Relaxed point defects in Sc5Ge3N (P63/mcm)

Each is one defect in a periodic cell, named by the atoms that it adds and removes. Nearby atoms may have rearranged, and its site needn't be the most stable one. Unless it was free, the lattice is the bulk crystal's, which may come from another functional.

One N vacancy (Ge18N5Sc30, net moment 1 μB), relaxed in r2SCAN:
53
Lattice="7.8883 0 -5.8724 -3.9442 6.8315 -5.8724 3.9442 6.8315 5.8724" pbc="T T T"
N 3.944 6.831 -8.832
Ge 6.315 2.725 -7.378
Ge -0.797 6.831 -7.378
Ge 6.315 10.938 -7.378
Sc 4.818 5.319 -7.277
Sc 2.197 6.831 -7.277
Sc 4.818 8.344 -7.277
Sc 3.981 2.256 -5.872
Sc -0.037 4.576 -5.872
N 3.944 6.831 -5.867
Ge 1.591 2.755 -4.426
Ge 5.531 4.083 -4.409
Sc 3.078 5.331 -4.393
Ge 0.77 6.831 -4.409
Sc 5.677 6.831 -4.393
Ge 8.651 6.831 -4.426
Sc 3.078 8.332 -4.393
Ge 5.531 9.58 -4.409
Ge 1.591 10.908 -4.426
Sc 6.977 1.578 -4.191
Sc -2.122 6.831 -4.191
Sc 6.977 12.085 -4.191
Sc 3.944 2.287 -2.936
Sc 0.009 4.559 -2.936
Sc 7.879 4.559 -2.936
N 3.944 6.831 -2.936
Sc 0.009 9.104 -2.936
Sc 7.879 9.104 -2.936
Sc 3.944 11.376 -2.936
Sc 0.911 1.578 -1.681
Sc 10.01 6.831 -1.681
Sc 0.911 12.085 -1.681
Ge 2.357 4.083 -1.463
Sc 4.811 5.331 -1.479
Sc 2.211 6.831 -1.479
Ge 7.118 6.831 -1.463
Sc 4.811 8.332 -1.479
Ge 2.357 9.58 -1.463
Ge 6.298 2.755 -1.446
Ge -0.763 6.831 -1.446
Ge 6.298 10.908 -1.446
Sc 3.907 2.256 0
Sc 0 4.512 0
Sc 7.925 4.576 0
N 3.944 6.831 -0.005
Sc 0 9.151 0
Sc 3.071 5.319 1.404
Sc 5.691 6.831 1.404
Sc 3.071 8.344 1.404
Ge 1.573 2.725 1.505
Ge 8.686 6.831 1.505
Ge 1.573 10.938 1.505
N 3.944 6.831 2.959
